Relaxed structures from a DFT study of interstitial Ta at the 30° Shockley partial in Si (Fd-3m)

They can include metastable forms and reference structures, such as a clean host or a free molecule. Learned potentials proposed many of the starting structures, and made any amorphous part.

The defect in the dipole's cell (Si576Ta, charge +2, net moment 3 μB), relaxed in r2SCAN:
577
Lattice="20.5541 -18.8822 0.9265 19.5229 18.8822 -0.7957 0 0 15.3992" pbc="T T T"
Si 11.99 9.029 -0.318
Si 27.571 9.83 -0.271
Si 16.493 5.889 -0.151
Si 25.363 6.681 -0.192
Si 25.366 9.031 -0.194
Si 14.229 9.81 -0.203
Si 14.258 12.177 -0.181
Si 21.012 2.733 -0.056
Si 16.542 3.534 -0.091
Si 23.161 5.89 -0.141
Si 18.717 6.674 -0.129
Si 18.7 9.029 -0.141
Si 20.922 9.813 -0.141
Si 20.936 12.169 -0.107
Si 16.499 12.953 -0.116
Si 23.155 12.955 -0.137
Si 23.193 15.311 -0.066
Si 16.56 15.312 -0.042
Si 18.801 16.107 -0.018
Si 12.378 -0.411 0.14
Si 18.91 -0.402 0.08
Si 14.551 0.389 0.067
Si 21.116 0.38 0.057
Si 12.424 -2.778 0.265
Si 25.759 -2.762 0.253
Si 28.089 -6.663 0.404
Si 10.292 -6.032 0.433
Si 10.285 -3.724 0.435
Si 30.333 -3.446 0.448
Si 30.323 -5.838 0.506
Si 8.051 -6.72 0.552
Si 5.878 -2.771 0.669
Si 32.602 -2.72 0.829
Si 5.952 -0.39 0.848
Si 3.787 0.409 0.94
Si 39.553 -0.408 1.066
Si 37.363 0.396 1.119
Si 4.064 2.764 1.163
Si 6.332 3.529 1.243
Si 32.829 -0.381 1.28
Si 6.376 5.893 1.319
Si 33.13 3.609 1.428
Si 33.143 5.947 1.476
Si 8.625 6.646 1.518
Si 30.926 2.865 1.645
Si 28.722 6.717 1.609
Si 28.694 9.059 1.621
Si 10.874 9.839 1.579
Si 9.186 -0.623 1.716
Si 10.947 2.694 1.68
Si 26.602 3.493 1.687
Si 13.132 5.88 1.68
Si 26.518 5.925 1.698
Si 15.353 9.031 1.736
Si 24.238 9.815 1.724
Si 24.323 2.695 1.799
Si 13.17 3.517 1.761
Si 19.875 3.538 1.839
Si 19.83 5.891 1.809
Si 15.362 6.67 1.757
Si 22.049 6.677 1.776
Si 22.026 9.03 1.784
Si 17.584 9.812 1.782
Si 17.604 12.171 1.812
Si 24.253 12.166 1.773
Si 19.833 12.956 1.828
Si 24.483 0.353 1.94
Si 17.662 2.74 1.859
Si 19.886 15.313 1.901
Si 22.111 16.108 1.883
Si 15.593 -0.401 2.041
Si 22.268 -0.414 1.969
Si 28.84 -0.385 1.952
Si 11.246 0.369 2.037
Si 17.8 0.388 2.001
Si 17.968 -16.117 2.094
Si 20.192 -15.32 2.077
Si 20.242 -12.964 2.15
Si 20.176 -3.54 2.112
Si 15.726 -2.755 2.127
Si 22.396 -2.766 2.119
Si 15.83 -12.156 2.202
Si 22.471 -12.181 2.167
Si 15.826 -9.808 2.228
Si 22.487 -9.821 2.197
Si 18.042 -9.027 2.192
Si 24.72 -9.044 2.245
Si 18.017 -6.674 2.179
Si 24.709 -6.682 2.223
Si 13.574 -5.905 2.242
Si 20.235 -5.895 2.17
Si 13.527 -3.552 2.192
Si 26.906 -3.535 2.22
Si 11.396 -9.063 2.345
Si 26.941 -5.898 2.302
Si 9.171 -2.882 2.327
Si 29.129 -2.714 2.307
Si 30.901 0.608 2.261
Si 29.2 -9.854 2.403
Si 11.377 -6.724 2.369
Si 31.451 -6.661 2.463
Si 6.945 -5.952 2.496
Si 6.962 -3.613 2.545
Si 33.699 -5.907 2.661
Si 33.747 -3.543 2.737
Si 7.256 0.366 2.697
Si 36.014 -2.774 2.816
Si 2.717 -0.405 2.859
Si 0.526 0.398 2.911
Si 36.294 -0.421 3.037
Si 34.13 0.38 3.129
Si 7.476 2.706 3.151
Si 34.207 2.761 3.305
Si 32.044 6.721 3.421
Si 9.746 3.433 3.536
Si 29.815 3.727 3.527
Si 9.751 5.824 3.477
Si 29.805 6.031 3.542
Si 11.99 9.03 3.533
Si 11.985 6.649 3.578
Si 14.228 9.814 3.65
Si 27.615 9.825 3.582
Si 14.311 2.736 3.728
Si 27.704 2.735 3.717
Ta 25.423 4.325 3.721
Si 16.486 5.885 3.699
Si 23.129 5.921 3.721
Si 18.711 6.671 3.727
Si 25.387 6.806 3.675
Si 18.698 9.028 3.71
Si 25.369 9.136 3.666
Si 20.921 9.813 3.714
Si 14.251 12.183 3.675
Si 20.941 12.17 3.742
Si 16.493 12.955 3.74
Si 23.163 12.955 3.716
Si 20.916 2.702 3.8
Si 16.537 3.529 3.766
Si 23.103 3.481 3.772
Si 16.547 15.314 3.817
Si 23.214 15.314 3.779
Si 18.786 16.107 3.839
Si 18.946 -0.403 3.92
Si 25.525 -0.42 3.914
Si 14.438 0.386 3.949
Si 21.164 0.356 3.901
Si 27.693 0.374 3.853
Si 21.276 -16.116 3.996
Si 16.889 -15.315 4.043
Si 23.518 -15.323 4.021
Si 19.058 -2.757 4.028
Si 12.225 -0.428 4.047
Si 16.922 -12.959 4.11
Si 23.576 -12.964 4.095
Si 19.141 -12.173 4.084
Si 19.147 -9.817 4.114
Si 21.371 -9.036 4.119
Si 21.351 -6.68 4.104
Si 16.906 -5.893 4.105
Si 23.577 -5.906 4.133
Si 16.847 -3.54 4.053
Si 23.525 -3.55 4.068
Si 12.418 -2.773 4.122
Si 25.747 -2.765 4.11
Si 25.818 -12.19 4.161
Si 12.515 -9.83 4.242
Si 25.844 -9.823 4.183
Si 14.72 -9.027 4.163
Si 14.695 -6.678 4.155
Si 28.084 -9.044 4.3
Si 28.094 -6.665 4.253
Si 10.253 -5.909 4.291
Si 10.226 -3.548 4.299
Si 30.349 -3.459 4.292
Si 8.05 -6.709 4.406
Si 30.332 -5.847 4.351
Si 5.918 -2.791 4.512
Si 6.132 -0.428 4.635
Si 32.632 -2.738 4.659
Si 3.924 0.391 4.744
Si 30.944 0.602 4.716
Si 32.996 -0.409 5.028
Si 39.493 -0.408 4.956
Si 37.3 0.395 5.022
Si 4.084 2.755 5.002
Si 6.346 3.519 5.077
Si 33.14 3.613 5.248
Si 6.385 5.887 5.16
Si 33.147 5.95 5.324
Si 30.94 2.856 5.362
Si 8.63 6.644 5.364
Si 10.873 9.84 5.43
Si 10.919 2.68 5.544
Si 13.122 5.869 5.533
Si 28.728 6.737 5.502
Si 28.699 9.073 5.512
Si 13.155 3.502 5.616
Si 15.355 6.662 5.609
Si 15.351 9.025 5.585
Si 22.025 9.024 5.636
Si 17.583 9.807 5.633
Si 24.235 9.812 5.626
Si 24.248 12.163 5.632
Si 29.002 -0.372 5.697
Si 17.666 2.741 5.712
Si 24.323 2.716 5.743
Si 19.878 3.537 5.742
Si 26.612 3.515 5.749
Si 19.828 5.888 5.66
Si 26.533 5.94 5.654
Si 22.046 6.669 5.669
Si 17.608 12.166 5.659
Si 19.837 12.954 5.676
Si 19.894 15.312 5.743
Si 22.121 16.109 5.723
Si 15.628 -0.402 5.847
Si 17.826 0.39 5.827
Si 24.458 0.368 5.835
Si 20.184 -15.319 5.935
Si 22.25 -0.406 5.866
Si 17.957 -16.118 5.954
Si 20.237 -12.962 6.003
Si 15.833 -12.154 6.048
Si 22.467 -12.176 6.02
Si 22.488 -9.817 6.048
Si 18.043 -9.026 6.043
Si 18.016 -6.673 6.034
Si 20.234 -5.893 6.023
Si 13.534 -3.554 6.041
Si 20.176 -3.538 5.968
Si 15.732 -2.755 5.97
Si 22.396 -2.762 5.975
Si 11.089 0.349 5.987
Si 15.826 -9.805 6.079
Si 24.722 -9.039 6.096
Si 24.716 -6.676 6.073
Si 13.581 -5.906 6.085
Si 26.951 -5.888 6.149
Si 26.922 -3.521 6.069
Si 29.159 -2.704 6.141
Si 11.4 -9.061 6.173
Si 11.383 -6.724 6.172
Si 29.201 -9.855 6.252
Si 31.446 -6.66 6.319
Si 9.145 -2.872 6.305
Si 6.938 -5.955 6.356
Si 6.944 -3.617 6.425
Si 33.691 -5.9 6.52
Si 33.733 -3.532 6.604
Si 35.994 -2.766 6.677
Si 2.778 -0.404 6.656
Si 0.585 0.398 6.721
Si 7.09 0.395 6.65
Si 36.157 -0.403 6.933
Si 9.141 -0.62 6.961
Si 33.949 0.418 7.043
Si 7.447 2.724 7.021
Si 34.16 2.78 7.162
Si 9.744 5.829 7.331
Si 32.041 6.721 7.271
Si 9.731 3.442 7.393
Si 29.879 3.555 7.37
Si 29.841 5.914 7.392
Si 11.981 6.649 7.429
Si 11.99 9.029 7.382
Si 27.571 9.832 7.439
Si 16.491 5.889 7.549
Si 25.366 9.032 7.525
Si 14.229 9.81 7.498
Si 14.258 12.177 7.519
Si 27.86 0.376 7.642
Si 14.324 2.735 7.575
Si 27.714 2.725 7.646
Si 16.542 3.534 7.62
Si 23.214 3.543 7.64
Si 23.161 5.889 7.587
Si 18.715 6.672 7.582
Si 25.362 6.682 7.552
Si 18.7 9.028 7.562
Si 20.922 9.811 7.57
Si 20.936 12.168 7.594
Si 16.499 12.953 7.584
Si 23.154 12.956 7.573
Si 23.193 15.311 7.634
Si 25.639 -0.411 7.742
Si 21.011 2.733 7.662
Si 16.559 15.312 7.657
Si 18.801 16.107 7.682
Si 21.291 -16.116 7.838
Si 12.378 -0.411 7.84
Si 18.911 -0.402 7.784
Si 14.55 0.389 7.768
Si 21.117 0.381 7.767
Si 16.863 -15.318 7.896
Si 23.53 -15.325 7.861
Si 23.582 -12.966 7.939
Si 19.134 -12.175 7.936
Si 16.84 -3.538 7.905
Si 23.533 -3.543 7.917
Si 19.049 -2.754 7.881
Si 16.912 -12.96 7.962
Si 25.824 -12.196 8.005
Si 19.147 -9.818 7.964
Si 25.845 -9.827 8.031
Si 14.714 -9.031 8.014
Si 21.371 -9.035 7.969
Si 14.685 -6.681 8.008
Si 21.355 -6.678 7.954
Si 16.896 -5.892 7.957
Si 23.583 -5.901 7.982
Si 12.424 -2.777 7.965
Si 25.761 -2.761 7.957
Si 12.5 -9.815 8.095
Si 28.084 -9.045 8.149
Si 28.089 -6.665 8.105
Si 10.292 -6.032 8.135
Si 10.285 -3.723 8.136
Si 30.334 -3.451 8.149
Si 30.324 -5.842 8.205
Si 8.051 -6.719 8.256
Si 5.877 -2.771 8.371
Si 32.602 -2.72 8.529
Si 5.952 -0.39 8.548
Si 3.787 0.41 8.64
Si 39.553 -0.408 8.766
Si 37.362 0.396 8.818
Si 4.064 2.764 8.862
Si 6.332 3.529 8.943
Si 32.827 -0.38 8.98
Si 6.376 5.893 9.019
Si 33.122 3.61 9.129
Si 33.139 5.948 9.179
Si 8.625 6.646 9.218
Si 28.704 6.726 9.309
Si 28.694 9.063 9.333
Si 10.874 9.838 9.279
Si 9.186 -0.623 9.416
Si 10.947 2.694 9.38
Si 30.914 2.871 9.354
Si 13.131 5.88 9.38
Si 26.511 5.905 9.448
Si 15.353 9.031 9.436
Si 13.17 3.517 9.462
Si 26.531 3.555 9.511
Si 19.834 5.882 9.513
Si 15.361 6.669 9.459
Si 22.048 6.671 9.509
Si 22.034 9.023 9.488
Si 17.584 9.812 9.484
Si 24.248 9.808 9.455
Si 17.604 12.171 9.512
Si 24.254 12.156 9.476
Si 19.833 12.956 9.528
Si 24.475 0.382 9.641
Si 17.673 2.741 9.563
Si 24.344 2.735 9.554
Si 19.888 3.528 9.572
Si 19.886 15.312 9.6
Si 22.111 16.109 9.583
Si 15.594 -0.401 9.741
Si 22.271 -0.409 9.681
Si 28.84 -0.394 9.658
Si 11.246 0.369 9.737
Si 17.8 0.39 9.705
Si 17.966 -16.117 9.792
Si 20.191 -15.321 9.776
Si 20.241 -12.964 9.849
Si 20.177 -3.54 9.814
Si 15.726 -2.754 9.828
Si 22.396 -2.761 9.82
Si 15.827 -12.157 9.903
Si 22.471 -12.181 9.867
Si 15.825 -9.808 9.929
Si 22.487 -9.822 9.896
Si 18.041 -9.027 9.892
Si 24.72 -9.045 9.944
Si 18.017 -6.674 9.879
Si 24.709 -6.683 9.923
Si 13.574 -5.904 9.942
Si 20.234 -5.894 9.87
Si 13.528 -3.551 9.892
Si 26.905 -3.536 9.924
Si 11.394 -9.06 10.048
Si 26.941 -5.899 10.003
Si 9.171 -2.882 10.027
Si 29.13 -2.72 10.007
Si 30.898 0.609 9.96
Si 29.2 -9.854 10.102
Si 11.378 -6.723 10.071
Si 31.452 -6.662 10.164
Si 6.943 -5.952 10.2
Si 6.962 -3.614 10.245
Si 33.7 -5.907 10.361
Si 33.747 -3.543 10.437
Si 7.256 0.366 10.397
Si 36.014 -2.774 10.516
Si 2.717 -0.405 10.559
Si 0.526 0.399 10.611
Si 36.293 -0.42 10.737
Si 34.129 0.38 10.829
Si 7.476 2.706 10.851
Si 34.205 2.761 11.003
Si 32.034 6.72 11.122
Si 9.746 3.433 11.236
Si 29.795 3.722 11.239
Si 9.751 5.824 11.177
Si 29.793 6.029 11.242
Si 11.99 9.03 11.233
Si 11.985 6.649 11.278
Si 14.228 9.814 11.35
Si 27.583 9.816 11.283
Si 14.313 2.735 11.428
Si 27.662 2.762 11.416
Si 16.488 5.884 11.399
Si 23.18 5.883 11.421
Si 18.712 6.669 11.427
Si 25.387 6.684 11.374
Si 18.701 9.026 11.41
Si 25.37 9.032 11.364
Si 20.924 9.813 11.413
Si 14.252 12.183 11.375
Si 20.943 12.17 11.441
Si 16.493 12.955 11.439
Si 23.165 12.956 11.415
Si 27.694 0.395 11.543
Si 21.02 2.737 11.5
Si 16.538 3.527 11.467
Si 23.225 3.53 11.471
Si 16.548 15.314 11.517
Si 23.215 15.313 11.479
Si 18.787 16.107 11.538
Si 18.953 -0.4 11.619
Si 25.524 -0.407 11.613
Si 14.438 0.386 11.648
Si 21.157 0.385 11.599
Si 21.276 -16.116 11.694
Si 16.888 -15.315 11.741
Si 23.518 -15.323 11.72
Si 19.056 -2.753 11.727
Si 12.225 -0.428 11.746
Si 16.921 -12.959 11.809
Si 23.576 -12.964 11.795
Si 19.14 -12.173 11.783
Si 19.147 -9.817 11.813
Si 21.371 -9.037 11.818
Si 21.35 -6.68 11.804
Si 16.905 -5.893 11.805
Si 23.576 -5.904 11.832
Si 16.848 -3.541 11.752
Si 23.525 -3.548 11.767
Si 12.417 -2.774 11.822
Si 25.744 -2.755 11.807
Si 25.818 -12.19 11.861
Si 12.514 -9.831 11.943
Si 25.844 -9.823 11.883
Si 14.718 -9.027 11.863
Si 14.695 -6.679 11.855
Si 28.084 -9.045 12
Si 28.094 -6.666 11.953
Si 10.247 -5.911 11.991
Si 10.226 -3.551 11.999
Si 30.35 -3.46 11.992
Si 8.048 -6.72 12.106
Si 30.332 -5.847 12.052
Si 5.918 -2.79 12.212
Si 6.132 -0.429 12.335
Si 32.632 -2.738 12.359
Si 3.925 0.392 12.444
Si 30.943 0.606 12.416
Si 32.993 -0.408 12.727
Si 39.493 -0.408 12.656
Si 37.3 0.395 12.721
Si 4.083 2.755 12.701
Si 6.346 3.519 12.776
Si 33.146 3.614 12.949
Si 6.385 5.887 12.86
Si 33.147 5.951 13.021
Si 30.948 2.861 13.058
Si 8.63 6.644 13.064
Si 10.873 9.84 13.13
Si 10.919 2.68 13.244
Si 13.123 5.869 13.233
Si 28.701 6.729 13.204
Si 28.694 9.064 13.2
Si 13.154 3.502 13.314
Si 26.526 3.559 13.319
Si 26.505 5.909 13.291
Si 15.356 6.662 13.308
Si 22.05 6.672 13.335
Si 15.352 9.025 13.284
Si 22.033 9.023 13.331
Si 17.584 9.808 13.33
Si 24.247 9.805 13.294
Si 24.25 12.153 13.327
Si 28.995 -0.369 13.387
Si 17.678 2.742 13.407
Si 24.34 2.735 13.4
Si 19.892 3.529 13.409
Si 19.837 5.883 13.355
Si 17.609 12.167 13.358
Si 19.837 12.955 13.373
Si 19.894 15.312 13.442
Si 22.121 16.11 13.422
Si 15.63 -0.402 13.546
Si 17.825 0.391 13.523
Si 24.439 0.383 13.532
Si 20.184 -15.319 13.633
Si 22.244 -0.41 13.553
Si 17.957 -16.118 13.652
Si 20.237 -12.962 13.702
Si 15.833 -12.154 13.748
Si 22.467 -12.176 13.72
Si 22.488 -9.817 13.747
Si 18.042 -9.026 13.743
Si 18.015 -6.674 13.733
Si 20.232 -5.895 13.722
Si 13.534 -3.555 13.74
Si 20.174 -3.541 13.665
Si 15.732 -2.755 13.669
Si 22.39 -2.762 13.671
Si 11.089 0.349 13.686
Si 15.827 -9.806 13.778
Si 24.721 -9.038 13.795
Si 24.716 -6.675 13.772
Si 13.579 -5.907 13.784
Si 26.95 -5.887 13.847
Si 26.92 -3.519 13.763
Si 29.156 -2.7 13.838
Si 11.394 -9.064 13.871
Si 11.382 -6.728 13.87
Si 29.201 -9.855 13.951
Si 31.446 -6.659 14.019
Si 9.145 -2.872 14.004
Si 6.937 -5.955 14.052
Si 6.944 -3.619 14.124
Si 33.691 -5.9 14.22
Si 33.733 -3.533 14.303
Si 7.091 0.394 14.35
Si 35.995 -2.766 14.376
Si 2.779 -0.404 14.355
Si 0.586 0.398 14.42
Si 36.157 -0.403 14.633
Si 9.142 -0.62 14.66
Si 33.95 0.419 14.741
Si 7.447 2.724 14.721
Si 34.167 2.78 14.86
Si 9.744 5.829 15.031
Si 32.042 6.72 14.969
Si 9.731 3.442 15.092
Si 29.889 3.553 15.071
Si 29.842 5.911 15.077
Si 11.981 6.649 15.128
Si 27.711 2.729 15.174
Si 27.853 0.383 15.337
Si 14.324 2.735 15.272
Si 23.213 3.544 15.302
Si 25.635 -0.413 15.423
Si 21.29 -16.116 15.538
Si 16.868 -15.318 15.596
Si 23.53 -15.325 15.561
Si 23.582 -12.966 15.639
Si 19.135 -12.175 15.635
Si 16.84 -3.539 15.603
Si 23.531 -3.544 15.612
Si 19.049 -2.755 15.578
Si 16.913 -12.961 15.661
Si 25.824 -12.196 15.705
Si 19.148 -9.818 15.663
Si 25.845 -9.827 15.73
Si 14.714 -9.031 15.713
Si 21.372 -9.036 15.669
Si 14.685 -6.682 15.707
Si 21.355 -6.679 15.652
Si 16.896 -5.892 15.656
Si 23.582 -5.901 15.68
Si 12.5 -9.816 15.79
Si 28.083 -9.044 15.848
